Relaxed point defects in RuTeSe (P213)

Each is one defect in a periodic cell, named by the atoms that it adds and removes. Nearby atoms may have rearranged, and its site needn't be the most stable one. Unless it was free, the lattice is the bulk crystal's, which may come from another functional.

One interstitial Ru atom (Ru17Se16Te16, charge +3, atomic moments summing to 0.9 μB), loosely relaxed in r2SCAN+rVV10:
49
Lattice="6.1915 -6.1915 -6.1915 6.1915 6.1915 -6.1915 6.1915 -6.1915 6.1915" pbc="T T T"
Ru 12.347 -0.014 -12.327
Se 13.129 -0.797 -10.022
Se 10.108 -2.307 -8.595
Te 11.627 0.749 -8.506
Te 13.15 -2.296 -6.978
Se 8.554 0.8 -6.945
Te 6.951 3.802 -6.936
Ru 9.506 -2.986 -6.291
Ru 12.399 -6.141 -6.17
Ru 15.483 -3.157 -6.241
Ru 6.23 0.089 -6.161
Ru 7.348 -4.019 -5.678
Te 10.079 -7.001 -5.381
Se 11.666 -3.838 -5.42
Te 10.098 -0.695 -5.411
Se 5.421 2.339 -5.409
Se 13.125 -6.923 -3.89
Se 6.95 -0.763 -3.871
Se 13.141 -0.76 -3.851
Te 8.529 2.311 -3.865
Te 14.662 -3.88 -3.846
Te 8.659 -3.866 -3.612
Ru 6.173 -3.109 -3.215
Ru 15.431 -6.24 -3.051
Ru 12.36 -3.039 -3.116
Ru 9.259 -0.046 -3.056
Ru 6.167 3.129 -3.143
Ru 9.272 -6.26 -3.02
Se 10.049 -8.548 -2.355
Se 3.846 -2.36 -2.354
Te 11.622 -5.402 -2.322
Se 10.131 -2.243 -2.258
Te 5.432 0.757 -2.347
Te 13.311 -8.253 -0.987
Te 6.96 -2.31 -0.787
Se 2.279 0.493 -0.841
Se 8.505 0.753 -0.772
Se 8.551 -5.457 -0.718
Ru 6.248 -6.135 0.045
Ru 3.15 -3.14 -0.037
Ru 9.33 -3.142 -0.027
Se 5.451 -3.851 0.734
Te 10.08 -6.985 0.751
Te 9.972 -0.813 0.789
Se 11.288 -10.211 0.88
Te 8.523 -3.893 2.327
Ru 6.177 -3.034 3.01
Ru 9.266 -6.269 3.112
Te 5.42 -5.394 3.835

One interstitial Ru atom (Ru17Se16Te16, charge +1, atomic moments summing to 0.9 μB), loosely relaxed in r2SCAN+rVV10:
49
Lattice="6.1915 -6.1915 -6.1915 6.1915 6.1915 -6.1915 6.1915 -6.1915 6.1915" pbc="T T T"
Se 13.134 -0.796 -10.023
Ru 9.248 -0.042 -9.24
Se 10.103 -2.302 -8.561
Te 13.149 -2.287 -6.982
Se 8.56 0.8 -6.94
Te 6.951 3.778 -6.939
Ru 12.404 -6.14 -6.171
Ru 15.467 -3.141 -6.24
Ru 9.534 -2.956 -6.236
Ru 6.226 0.104 -6.158
Ru 6.138 6.096 -6.139
Ru 7.291 -4.051 -5.779
Se 11.671 -3.823 -5.421
Te 10.112 -0.69 -5.389
Se 5.415 2.331 -5.397
Se 13.134 -6.934 -3.891
Se 6.95 -0.762 -3.874
Se 13.143 -0.764 -3.853
Te 8.531 2.32 -3.857
Te 8.669 -3.854 -3.763
Te 14.663 -3.883 -3.85
Ru 6.18 -3.083 -3.178
Ru 12.365 -3.044 -3.116
Ru 9.26 -0.026 -3.051
Ru 6.164 3.135 -3.141
Ru 9.287 -6.248 -3.038
Se 3.851 -2.363 -2.351
Se 10.059 -8.541 -2.342
Te 5.442 -5.422 -2.319
Te 11.626 -5.398 -2.324
Te 5.426 0.766 -2.342
Se 10.113 -2.258 -2.243
Te 13.323 -8.246 -0.976
Te 6.966 -2.312 -0.793
Se 2.241 0.458 -0.83
Se 8.503 0.762 -0.764
Se 8.558 -5.445 -0.742
Ru 6.25 -6.125 0.042
Ru 3.152 -3.144 -0.03
Ru 9.318 -3.139 -0.009
Te 10.083 -6.985 0.745
Se 5.457 -3.847 0.734
Te 3.9 -0.809 0.807
Te 9.976 -0.817 0.801
Se 11.279 -10.231 0.909
Te 8.518 -3.898 2.333
Ru 6.178 -3.044 3.007
Ru 9.263 -6.271 3.114
Te 5.42 -5.405 3.853

One interstitial Ru atom (Ru17Se16Te16, charge -1, atomic moments summing to 0.7 μB), loosely relaxed in r2SCAN+rVV10:
49
Lattice="6.1915 -6.1915 -6.1915 6.1915 6.1915 -6.1915 6.1915 -6.1915 6.1915" pbc="T T T"
Se 13.138 -0.794 -10.027
Ru 12.357 -3.051 -9.324
Ru 9.25 -0.044 -9.233
Se 10.111 -2.307 -8.535
Te 13.172 -2.277 -6.982
Se 14.689 -5.417 -6.95
Se 8.556 0.814 -6.938
Te 6.957 3.78 -6.943
Ru 12.403 -6.128 -6.163
Ru 15.48 -3.139 -6.236
Ru 9.553 -2.941 -6.208
Ru 6.218 0.119 -6.151
Ru 9.342 3.038 -6.218
Ru 6.142 6.072 -6.126
Ru 7.319 -4.053 -5.994
Se 11.672 -3.822 -5.407
Te 10.123 -0.679 -5.36
Se 5.409 2.331 -5.385
Se 13.14 -6.937 -3.904
Te 14.666 -3.895 -3.863
Se 6.952 -0.772 -3.867
Se 13.145 -0.779 -3.86
Te 8.524 2.313 -3.859
Te 8.585 -3.882 -3.846
Ru 6.164 -3.058 -3.099
Ru 12.363 -3.052 -3.116
Ru 9.278 -6.249 -3.037
Ru 9.25 -0.024 -3.041
Se 10.07 -8.535 -2.325
Te 5.426 -5.405 -2.293
Te 11.606 -5.382 -2.318
Se 3.863 -2.362 -2.338
Se 10.091 -2.288 -2.255
Te 5.41 0.78 -2.33
Te 13.338 -8.171 -1.03
Se 2.241 0.423 -0.85
Se 8.553 -5.439 -0.754
Te 6.976 -2.293 -0.784
Ru 6.256 -6.124 0.047
Ru 9.316 -3.145 -0.004
Se 5.45 -3.855 0.745
Te 10.091 -6.996 0.752
Te 3.915 -0.828 0.82
Te 9.984 -0.83 0.814
Se 11.338 -10.234 0.93
Te 8.506 -3.913 2.328
Ru 6.171 -3.045 3.005
Ru 9.255 -6.285 3.111
Te 5.406 -5.405 3.883

One interstitial Ru atom (Ru17Se16Te16, charge -3, atomic moments summing to 1 μB), loosely relaxed in r2SCAN+rVV10:
49
Lattice="6.1915 -6.1915 -6.1915 6.1915 6.1915 -6.1915 6.1915 -6.1915 6.1915" pbc="T T T"
Ru 12.352 -2.993 -9.355
Se 10.06 -2.275 -8.617
Se 14.704 -5.418 -6.961
Te 13.207 -2.275 -7.008
Se 8.546 0.809 -7.014
Te 6.982 3.879 -6.972
Ru 9.539 -3.395 -6.496
Ru 15.513 -3.138 -6.252
Ru 9.329 3.041 -6.25
Ru 6.213 -6.169 -6.161
Ru 6.223 0.073 -6.154
Ru 12.428 -6.142 -6.105
Se 11.689 -3.862 -5.37
Te 10.206 -0.753 -5.418
Se 5.426 2.329 -5.417
Ru 8.046 -1.793 -4.972
Se 6.976 -6.961 -3.897
Se 13.177 -6.981 -3.887
Te 8.545 -3.959 -3.886
Te 14.709 -3.883 -3.902
Se 13.168 -0.799 -3.894
Te 8.493 2.282 -3.898
Se 6.721 -0.545 -3.633
Ru 6.151 -3.043 -3.164
Ru 9.286 -6.271 -3.058
Ru 15.448 -6.222 -3.083
Ru 12.377 -3.053 -3.125
Ru 9.258 -0.037 -3.026
Se 10.058 -8.543 -2.358
Te 5.427 -5.383 -2.339
Te 11.628 -5.414 -2.311
Se 3.859 -2.305 -2.344
Se 10.098 -2.344 -2.283
Te 11.599 0.778 -2.342
Te 5.126 1.076 -2.039
Te 13.142 -8.558 -0.886
Se 8.563 -5.424 -0.79
Te 6.98 -2.276 -0.82
Se 2.263 0.692 -0.792
Ru 9.325 -3.151 -0.051
Ru 6.288 -6.127 -0.005
Se 11.561 -10.107 0.738
Se 5.447 -3.856 0.709
Te 10.093 -6.983 0.793
Te 3.893 -0.834 0.793
Te 10.061 -0.808 0.765
Te 8.487 -3.909 2.251
Ru 6.151 -3.076 2.988
Ru 9.192 -6.247 3.124

One interstitial Te atom (Ru16Se16Te17, charge +2), loosely relaxed in r2SCAN+rVV10:
49
Lattice="6.1915 -6.1915 -6.1915 6.1915 6.1915 -6.1915 6.1915 -6.1915 6.1915" pbc="T T T"
Se 13.095 -0.81 -10.009
Ru 12.349 -3.03 -9.325
Ru 9.264 -0.014 -9.175
Se 10.038 -2.311 -8.474
Te 11.56 0.818 -8.423
Te 13.242 -2.154 -7.055
Se 14.74 -5.364 -6.922
Te 6.971 -2.295 -6.919
Se 8.568 0.781 -6.876
Te 7.009 3.902 -6.905
Ru 9.386 -3.131 -6.181
Ru 6.206 -6.135 -6.125
Ru 12.475 -6.109 -6.149
Ru 6.272 0.04 -6.071
Se 11.908 -3.78 -5.618
Te 10.084 -0.74 -5.367
Se 5.446 2.347 -5.382
Te 16.252 -6.932 -5.318
Te 7.714 -4.26 -4.283
Se 13.18 -6.938 -3.852
Te 8.527 2.38 -3.85
Se 10.087 -3.924 -3.828
Te 14.775 -3.851 -3.847
Se 6.961 -0.744 -3.781
Ru 12.382 -9.19 -3.099
Ru 12.492 -3.024 -3.102
Ru 9.317 -6.164 -3.049
Ru 6.033 -2.992 -3.049
Ru 3.075 -0.018 -3.034
Ru 9.243 0.049 -3.026
Se 10.073 -8.463 -2.341
Se 3.812 -2.274 -2.289
Te 5.446 0.797 -2.319
Te 11.805 -5.46 -2.201
Te 10.163 -2.081 -2.058
Se 2.386 0.755 -0.8
Se 8.559 -5.359 -0.73
Te 6.963 -2.299 -0.736
Ru 9.324 -9.259 -0.067
Ru 3.142 -3.111 0.003
Ru 6.235 -6.096 0.085
Ru 9.315 -3.121 0.065
Se 11.437 -10.009 0.727
Te 10.064 -6.923 0.789
Se 5.456 -3.815 0.8
Te 3.911 -0.768 0.763
Se 6.983 -6.908 2.372
Te 8.525 -3.859 2.395
Te 5.444 -5.328 3.887

One interstitial Te atom (Ru16Se16Te17, charge +4), loosely relaxed in r2SCAN+rVV10:
49
Lattice="6.1915 -6.1915 -6.1915 6.1915 6.1915 -6.1915 6.1915 -6.1915 6.1915" pbc="T T T"
Se 13.161 -0.782 -10.005
Ru 9.207 -0.106 -9.188
Se 10.16 -2.413 -8.592
Te 11.654 0.713 -8.415
Te 13.145 -2.317 -6.961
Se 8.616 0.878 -6.871
Te 6.966 3.884 -6.933
Ru 12.426 -6.144 -6.214
Ru 9.36 -3.16 -6.238
Ru 15.447 -3.196 -6.213
Ru 6.289 0.121 -6.185
Ru 6.252 -6.111 -6.114
Te 6.787 -3.551 -5.779
Se 11.656 -3.869 -5.452
Te 10.082 -6.984 -5.393
Te 10.094 -0.776 -5.385
Se 5.46 2.324 -5.431
Se 13.089 -6.901 -4.005
Se 6.995 -0.759 -3.874
Te 14.551 -3.865 -3.781
Te 8.576 2.324 -3.842
Te 8.688 -3.92 -3.701
Ru 6.172 -3.111 -3.179
Ru 12.295 -3.011 -3.093
Ru 3.11 -0.097 -3.092
Ru 6.202 3.122 -3.15
Ru 9.291 -6.279 -3.012
Ru 9.287 -0.046 -3.032
Te 5.461 0.748 -2.382
Se 10.087 -8.561 -2.306
Te 11.6 -5.372 -2.322
Se 3.843 -2.354 -2.336
Se 10.088 -2.262 -2.282
Te 13.647 -7.897 -1.415
Te 6.965 -2.342 -0.79
Se 2.461 0.663 -0.823
Se 8.509 0.724 -0.77
Se 8.564 -5.506 -0.717
Ru 9.336 -3.196 -0.079
Ru 3.174 -3.11 -0.032
Ru 6.253 -6.172 0.089
Te 10.125 -7.028 0.738
Se 5.451 -3.871 0.73
Te 10.013 -0.921 0.767
Se 10.827 -10.598 1.272
Te 8.55 -3.936 2.27
Se 6.961 -6.945 2.371
Ru 6.214 -3.043 2.952
Te 5.459 -5.37 3.863

One interstitial Te atom (Ru16Se16Te17, charge +6), loosely relaxed in r2SCAN+rVV10:
49
Lattice="6.1915 -6.1915 -6.1915 6.1915 6.1915 -6.1915 6.1915 -6.1915 6.1915" pbc="T T T"
Se 13.07 -0.829 -9.926
Ru 12.361 -3.041 -9.287
Ru 9.259 -0.014 -9.176
Se 10.028 -2.32 -8.468
Te 11.547 0.824 -8.4
Te 13.215 -2.162 -7.007
Se 14.741 -5.368 -6.923
Te 6.985 -2.254 -6.94
Se 8.563 0.788 -6.872
Te 6.986 3.903 -6.898
Ru 12.483 -6.153 -6.158
Ru 9.398 -3.17 -6.143
Ru 6.272 0.064 -6.07
Ru 6.321 -6.012 -6.024
Se 11.884 -3.864 -5.629
Te 10.087 -0.723 -5.379
Se 5.448 2.363 -5.368
Te 16.263 -6.888 -5.319
Te 7.644 -4.407 -4.405
Se 13.19 -6.956 -3.862
Te 8.529 2.386 -3.852
Se 10.091 -3.845 -3.812
Te 14.763 -3.849 -3.834
Se 6.986 -0.749 -3.801
Ru 12.383 -9.178 -3.101
Ru 9.338 -6.088 -3.098
Ru 12.362 -3.057 -3.136
Ru 6.048 -3.008 -3.073
Ru 3.082 -0.027 -3.051
Ru 9.281 0.057 -3.016
Se 10.046 -8.448 -2.343
Se 3.82 -2.283 -2.295
Te 5.471 0.764 -2.33
Te 11.818 -5.486 -2.225
Te 10.066 -2.074 -2.045
Se 2.464 0.716 -0.812
Se 8.573 -5.339 -0.729
Te 6.942 -2.33 -0.725
Ru 9.275 -9.261 -0.054
Ru 3.143 -3.114 -0.017
Ru 6.244 -6.091 0.086
Ru 9.355 -3.116 0.08
Se 11.45 -9.914 0.678
Te 10.064 -6.91 0.764
Se 5.444 -3.824 0.809
Te 3.936 -0.793 0.758
Se 6.968 -6.912 2.373
Te 8.52 -3.862 2.412
Te 5.488 -5.319 3.89

One interstitial Te atom (Ru16Se16Te17, charge +3, atomic moments summing to 0.9 μB), loosely relaxed in r2SCAN+rVV10:
49
Lattice="6.1915 -6.1915 -6.1915 6.1915 6.1915 -6.1915 6.1915 -6.1915 6.1915" pbc="T T T"
Se 13.103 -0.818 -9.981
Ru 12.351 -3.037 -9.318
Ru 9.263 -0.011 -9.177
Se 10.039 -2.311 -8.477
Te 11.559 0.817 -8.415
Te 13.239 -2.145 -7.049
Se 14.741 -5.369 -6.921
Te 6.978 -2.278 -6.926
Se 8.567 0.784 -6.876
Te 6.999 3.909 -6.899
Ru 9.384 -3.138 -6.188
Ru 6.248 -6.081 -6.094
Ru 12.476 -6.124 -6.15
Ru 6.275 0.049 -6.068
Se 11.902 -3.8 -5.638
Te 10.083 -0.739 -5.372
Se 5.446 2.351 -5.377
Te 16.261 -6.913 -5.317
Te 7.7 -4.306 -4.313
Se 13.183 -6.94 -3.853
Te 8.527 2.38 -3.85
Se 10.116 -3.924 -3.837
Te 14.769 -3.845 -3.835
Se 6.965 -0.748 -3.786
Ru 12.381 -9.184 -3.099
Ru 6.034 -3.008 -3.069
Ru 12.437 -3.031 -3.106
Ru 9.323 -6.161 -3.048
Ru 3.077 -0.02 -3.04
Ru 9.252 0.048 -3.025
Se 10.068 -8.466 -2.338
Se 3.811 -2.274 -2.291
Te 5.449 0.787 -2.321
Te 11.799 -5.475 -2.2
Te 10.122 -2.092 -2.068
Se 2.406 0.752 -0.808
Se 8.561 -5.352 -0.724
Te 6.956 -2.314 -0.735
Ru 9.309 -9.265 -0.058
Ru 3.139 -3.108 -0.003
Ru 6.234 -6.091 0.094
Ru 9.328 -3.113 0.069
Se 11.447 -9.969 0.718
Te 10.062 -6.918 0.784
Se 5.452 -3.815 0.803
Te 3.914 -0.774 0.765
Se 6.978 -6.911 2.38
Te 8.524 -3.857 2.397
Te 5.457 -5.324 3.889

One interstitial Te atom (Ru16Se16Te17, charge +5, atomic moments summing to 0.9 μB), loosely relaxed in r2SCAN+rVV10:
49
Lattice="6.1915 -6.1915 -6.1915 6.1915 6.1915 -6.1915 6.1915 -6.1915 6.1915" pbc="T T T"
Se 13.089 -0.829 -9.937
Ru 12.353 -3.042 -9.301
Ru 9.256 -0.011 -9.174
Se 10.032 -2.316 -8.473
Te 11.549 0.819 -8.405
Te 13.222 -2.152 -7.023
Se 14.747 -5.368 -6.924
Te 6.988 -2.261 -6.938
Se 8.564 0.787 -6.87
Te 6.986 3.911 -6.895
Ru 12.487 -6.143 -6.154
Ru 9.392 -3.153 -6.169
Ru 6.275 0.058 -6.07
Ru 6.304 -6.015 -6.039
Se 11.887 -3.845 -5.639
Te 10.088 -0.729 -5.378
Se 5.447 2.356 -5.372
Te 16.264 -6.891 -5.314
Te 7.661 -4.388 -4.378
Se 13.186 -6.954 -3.858
Se 10.11 -3.875 -3.825
Te 14.765 -3.844 -3.828
Se 6.979 -0.752 -3.796
Te 8.527 2.383 -3.847
Ru 12.384 -9.185 -3.1
Ru 9.339 -6.128 -3.077
Ru 6.039 -3.018 -3.084
Ru 12.374 -3.048 -3.124
Ru 3.074 -0.028 -3.041
Ru 9.274 0.053 -3.02
Se 10.059 -8.463 -2.339
Se 3.816 -2.28 -2.291
Te 5.46 0.768 -2.327
Te 11.808 -5.486 -2.216
Te 10.08 -2.085 -2.058
Se 2.444 0.737 -0.81
Se 8.571 -5.341 -0.732
Te 6.947 -2.328 -0.735
Ru 9.282 -9.26 -0.052
Ru 3.136 -3.109 -0.008
Ru 6.241 -6.088 0.092
Ru 9.348 -3.109 0.076
Se 11.449 -9.916 0.691
Te 10.059 -6.905 0.776
Se 5.446 -3.818 0.803
Te 3.933 -0.786 0.757
Se 6.969 -6.912 2.377
Te 8.526 -3.861 2.403
Te 5.481 -5.323 3.892

One interstitial Se atom (Ru16Se17Te16, charge +2), loosely relaxed in r2SCAN+rVV10:
49
Lattice="6.1915 -6.1915 -6.1915 6.1915 6.1915 -6.1915 6.1915 -6.1915 6.1915" pbc="T T T"
Se 13.155 -0.775 -10.029
Ru 9.235 -0.079 -9.226
Se 10.088 -2.37 -8.571
Te 13.112 -2.29 -6.996
Te 6.988 3.869 -6.954
Se 8.571 0.795 -6.926
Ru 15.41 -3.143 -6.272
Ru 6.246 -6.157 -6.153
Ru 12.436 -6.155 -6.186
Ru 9.433 -3.134 -6.237
Ru 6.235 0.076 -6.174
Se 6.964 -3.897 -5.55
Se 11.661 -3.864 -5.457
Te 10.089 -0.769 -5.41
Se 5.45 2.338 -5.441
Se 13.132 -6.937 -3.912
Se 6.984 -0.766 -3.885
Te 8.542 2.32 -3.868
Te 14.582 -3.9 -3.835
Te 8.775 -3.83 -3.673
Ru 6.209 -3.073 -3.166
Ru 6.165 3.128 -3.167
Ru 12.351 -3.025 -3.11
Ru 3.107 -0.095 -3.101
Ru 9.274 -0.028 -3.052
Ru 9.295 -6.248 -3.042
Se 3.851 -2.371 -2.366
Te 5.461 0.751 -2.372
Se 10.049 -8.541 -2.348
Te 5.44 -5.44 -2.288
Te 11.625 -5.389 -2.331
Se 10.141 -2.212 -2.22
Te 13.34 -8.215 -1.085
Se 2.498 0.675 -0.861
Te 6.968 -2.321 -0.784
Se 8.501 0.744 -0.78
Se 8.551 -5.456 -0.739
Ru 9.331 -3.156 -0.032
Ru 3.158 -3.138 -0.044
Ru 6.24 -6.146 0.052
Te 10.077 -7.002 0.72
Se 5.445 -3.868 0.728
Te 3.899 -0.801 0.783
Te 10.026 -0.849 0.788
Se 10.92 -10.388 1.097
Se 6.959 -6.944 2.343
Te 8.535 -3.916 2.296
Ru 6.17 -3.052 2.989
Te 5.442 -5.38 3.859

One interstitial Se atom (Ru16Se17Te16, charge +4), loosely relaxed in r2SCAN+rVV10:
49
Lattice="6.1915 -6.1915 -6.1915 6.1915 6.1915 -6.1915 6.1915 -6.1915 6.1915" pbc="T T T"
Se 13.14 -0.774 -10.005
Ru 9.237 -0.059 -9.227
Se 10.033 -2.375 -8.562
Te 13.126 -2.339 -7.004
Se 8.445 0.879 -7.043
Se 14.7 -5.453 -6.921
Se 8.553 -5.448 -6.928
Ru 9.289 -3.17 -6.265
Ru 15.521 -3.156 -6.254
Ru 9.294 3.06 -6.254
Ru 6.27 0.088 -6.17
Ru 12.42 -6.155 -6.139
Ru 6.207 -6.14 -6.072
Te 9.83 -0.784 -5.658
Se 11.614 -3.868 -5.465
Se 5.44 -3.818 -5.367
Te 8.49 -3.904 -3.888
Te 14.73 -3.943 -3.88
Te 8.514 2.325 -3.882
Se 13.138 -6.943 -3.85
Se 6.925 -0.765 -3.836
Se 11.599 -0.711 -3.718
Ru 6.149 3.135 -3.151
Ru 12.322 -9.195 -3.118
Ru 6.155 -3.038 -3.105
Ru 12.281 -2.999 -3.147
Ru 9.257 -0.08 -3.076
Ru 9.23 -6.226 -3.049
Ru 3.125 -0.051 -3.002
Se 9.998 -8.484 -2.363
Te 5.424 -5.412 -2.312
Te 11.609 -5.415 -2.34
Se 3.876 -2.354 -2.318
Te 5.47 0.798 -2.303
Se 9.905 -2.453 -2.249
Te 13.147 -8.482 -0.766
Te 13.119 -2.269 -0.76
Se 8.534 -5.444 -0.744
Te 6.933 -2.338 -0.726
Ru 9.284 -3.184 0.004
Ru 6.167 -6.166 0.097
Te 10.175 -6.966 0.706
Se 11.625 -3.838 0.749
Se 5.397 -3.848 0.777
Te 3.857 -0.783 0.778
Te 10.044 -0.811 0.804
Se 7.702 -7.328 1.977
Te 8.486 -3.901 2.367
Te 5.267 -5.077 4.233

One interstitial Se atom (Ru16Se17Te16, charge +3, atomic moments summing to 0.9 μB), loosely relaxed in r2SCAN+rVV10:
49
Lattice="6.1915 -6.1915 -6.1915 6.1915 6.1915 -6.1915 6.1915 -6.1915 6.1915" pbc="T T T"
Ru 9.242 -0.074 -9.224
Se 10.081 -2.368 -8.567
Te 13.109 -2.295 -6.992
Se 8.576 0.796 -6.926
Te 6.982 3.867 -6.949
Ru 15.432 -3.144 -6.28
Ru 6.272 -6.133 -6.151
Ru 12.432 -6.145 -6.187
Ru 9.377 -3.164 -6.227
Ru 6.247 0.083 -6.171
Se 6.985 -3.864 -5.563
Se 11.66 -3.865 -5.454
Te 10.076 -0.776 -5.411
Se 5.446 2.338 -5.438
Se 13.136 -6.926 -3.918
Se 6.988 -0.762 -3.88
Te 8.538 2.314 -3.874
Se 6.967 -6.965 -3.832
Te 14.593 -3.891 -3.821
Te 8.761 -3.854 -3.644
Ru 6.213 -3.073 -3.175
Ru 6.165 3.129 -3.16
Ru 12.334 -3.019 -3.114
Ru 3.107 -0.094 -3.103
Ru 9.296 -6.257 -3.036
Ru 9.28 -0.035 -3.046
Se 10.036 -8.544 -2.356
Se 3.854 -2.363 -2.362
Te 5.46 0.753 -2.374
Te 5.446 -5.441 -2.287
Te 11.627 -5.391 -2.33
Se 10.142 -2.215 -2.23
Te 13.327 -8.197 -1.11
Se 2.489 0.646 -0.858
Te 6.967 -2.32 -0.782
Se 8.509 0.744 -0.782
Se 8.546 -5.466 -0.734
Ru 9.339 -3.157 -0.045
Ru 3.16 -3.138 -0.05
Ru 6.238 -6.153 0.054
Te 10.086 -6.998 0.722
Se 5.443 -3.872 0.723
Te 3.902 -0.809 0.786
Te 10.035 -0.846 0.786
Se 10.908 -10.395 1.102
Se 6.958 -6.94 2.343
Te 8.535 -3.914 2.293
Ru 6.175 -3.048 2.984
Te 5.451 -5.373 3.856

Ru in place of one Te atom (Ru17Se16Te15, charge +2), loosely relaxed in r2SCAN+rVV10:
48
Lattice="6.1915 -6.1915 -6.1915 6.1915 6.1915 -6.1915 6.1915 -6.1915 6.1915" pbc="T T T"
Ru 9.253 -0.032 -9.254
Se 10.044 -2.329 -8.53
Te 13.139 -2.329 -6.963
Se 8.534 0.746 -6.95
Ru 6.212 -6.167 -6.173
Ru 12.404 -6.159 -6.168
Ru 15.51 -3.144 -6.231
Ru 6.218 0.029 -6.161
Ru 9.323 3.047 -6.223
Ru 9.235 -3.217 -6.024
Se 11.638 -3.889 -5.423
Te 10.05 -0.777 -5.426
Se 13.129 -6.957 -3.86
Se 6.938 -6.918 -3.888
Te 14.738 -3.871 -3.864
Se 6.969 -0.754 -3.893
Se 13.135 -0.767 -3.859
Te 8.522 2.323 -3.871
Ru 8.611 -3.75 -3.78
Ru 6.375 -3.131 -3.225
Ru 12.374 -3.073 -3.155
Ru 9.167 -5.974 -3.141
Ru 3.062 -0.032 -3.062
Ru 9.235 -0.035 -3.083
Ru 6.169 3.13 -3.14
Se 10.047 -8.529 -2.361
Se 10.002 -2.412 -2.388
Te 11.609 0.759 -2.353
Te 5.441 -5.428 -2.342
Te 11.632 -5.411 -2.336
Se 3.859 -2.337 -2.335
Te 5.432 0.763 -2.345
Te 13.127 -8.519 -0.763
Se 8.504 -5.41 -0.755
Te 6.967 -2.326 -0.771
Te 13.143 -2.333 -0.779
Se 8.529 0.755 -0.77
Se 2.31 0.737 -0.743
Ru 6.217 -6.157 0.022
Ru 9.318 -3.16 -0.026
Se 11.649 -10.085 0.722
Te 10.043 -6.976 0.75
Se 5.439 -3.86 0.737
Se 11.628 -3.859 0.746
Te 3.849 -0.766 0.747
Te 10.042 -0.79 0.75
Te 8.534 -3.87 2.344
Ru 6.168 -3.056 3.049

Ru in place of one Te atom (Ru17Se16Te15, charge +4), loosely relaxed in r2SCAN+rVV10:
48
Lattice="6.1915 -6.1915 -6.1915 6.1915 6.1915 -6.1915 6.1915 -6.1915 6.1915" pbc="T T T"
Se 13.118 -0.74 -10.076
Se 10.046 -2.33 -8.54
Te 13.14 -2.336 -6.963
Se 8.534 0.736 -6.952
Te 6.972 3.843 -6.968
Ru 6.219 -6.163 -6.172
Ru 12.407 -6.158 -6.166
Ru 15.518 -3.153 -6.235
Ru 6.22 0.026 -6.162
Ru 9.332 3.044 -6.226
Ru 9.223 -3.237 -5.993
Se 11.648 -3.905 -5.437
Te 10.056 -0.783 -5.434
Se 13.126 -6.945 -3.859
Te 14.733 -3.857 -3.855
Se 13.131 -0.758 -3.862
Se 6.951 -0.747 -3.901
Te 8.53 2.314 -3.867
Ru 8.632 -3.724 -3.748
Ru 6.387 -3.131 -3.239
Ru 15.437 -6.221 -3.063
Ru 9.153 -5.955 -3.141
Ru 12.317 -3.052 -3.145
Ru 9.237 -0.085 -3.082
Ru 6.17 3.132 -3.143
Se 10.043 -8.53 -2.359
Te 5.439 -5.427 -2.347
Te 11.626 -5.41 -2.329
Se 10.045 -2.361 -2.348
Se 3.857 -2.336 -2.336
Te 5.43 0.767 -2.345
Te 13.13 -8.525 -0.775
Te 6.966 -2.322 -0.771
Se 2.322 0.726 -0.752
Se 8.526 0.753 -0.761
Se 8.482 -5.428 -0.744
Ru 9.342 -3.155 -0.081
Ru 6.216 -6.164 0.019
Se 11.631 -10.081 0.717
Se 5.447 -3.867 0.729
Se 11.633 -3.864 0.743
Te 3.856 -0.777 0.75
Te 10.039 -6.971 0.756
Te 10.028 -0.789 0.765
Te 8.539 -3.861 2.341
Ru 6.159 -3.049 3.035
Ru 9.248 -6.219 3.133
Te 5.431 -5.413 3.831

Ru in place of one Te atom (Ru17Se16Te15, charge -2), loosely relaxed in r2SCAN+rVV10:
48
Lattice="6.1915 -6.1915 -6.1915 6.1915 6.1915 -6.1915 6.1915 -6.1915 6.1915" pbc="T T T"
Ru 9.269 -0.033 -9.26
Se 10.058 -2.322 -8.525
Te 6.972 -2.315 -6.96
Te 13.151 -2.315 -6.975
Se 8.536 0.76 -6.958
Se 8.519 -5.431 -6.921
Ru 6.224 -6.155 -6.174
Ru 12.415 -6.152 -6.165
Ru 15.515 -3.15 -6.224
Ru 6.219 0.037 -6.164
Ru 9.303 3.058 -6.228
Ru 9.31 -3.159 -6.124
Te 10.055 -6.962 -5.407
Se 5.465 -3.875 -5.441
Se 11.612 -3.885 -5.416
Te 10.066 -0.791 -5.403
Se 13.142 -6.96 -3.857
Se 6.972 -6.928 -3.882
Te 14.714 -3.881 -3.868
Ru 8.559 -3.834 -3.88
Se 6.979 -0.785 -3.882
Se 13.141 -0.767 -3.866
Te 8.522 2.311 -3.868
Ru 6.254 -3.058 -3.154
Ru 12.367 -3.07 -3.163
Ru 9.244 -6.135 -3.054
Ru 9.243 -0.038 -3.063
Ru 6.169 3.134 -3.148
Se 9.921 -2.464 -2.49
Se 10.052 -8.503 -2.342
Te 5.442 -5.394 -2.337
Te 11.605 -5.39 -2.32
Se 3.855 -2.326 -2.331
Te 5.423 0.779 -2.334
Te 11.599 0.771 -2.332
Se 8.515 -5.407 -0.782
Te 6.98 -2.312 -0.792
Te 13.135 -2.32 -0.789
Se 8.531 0.757 -0.772
Ru 6.219 -6.15 0.028
Ru 9.308 -3.167 -0.032
Se 5.429 -3.854 0.748
Te 10.052 -6.979 0.768
Se 11.628 -3.869 0.752
Te 10.062 -0.806 0.755
Te 8.516 -3.872 2.322
Ru 6.161 -3.059 3.049
Ru 9.243 -6.223 3.137
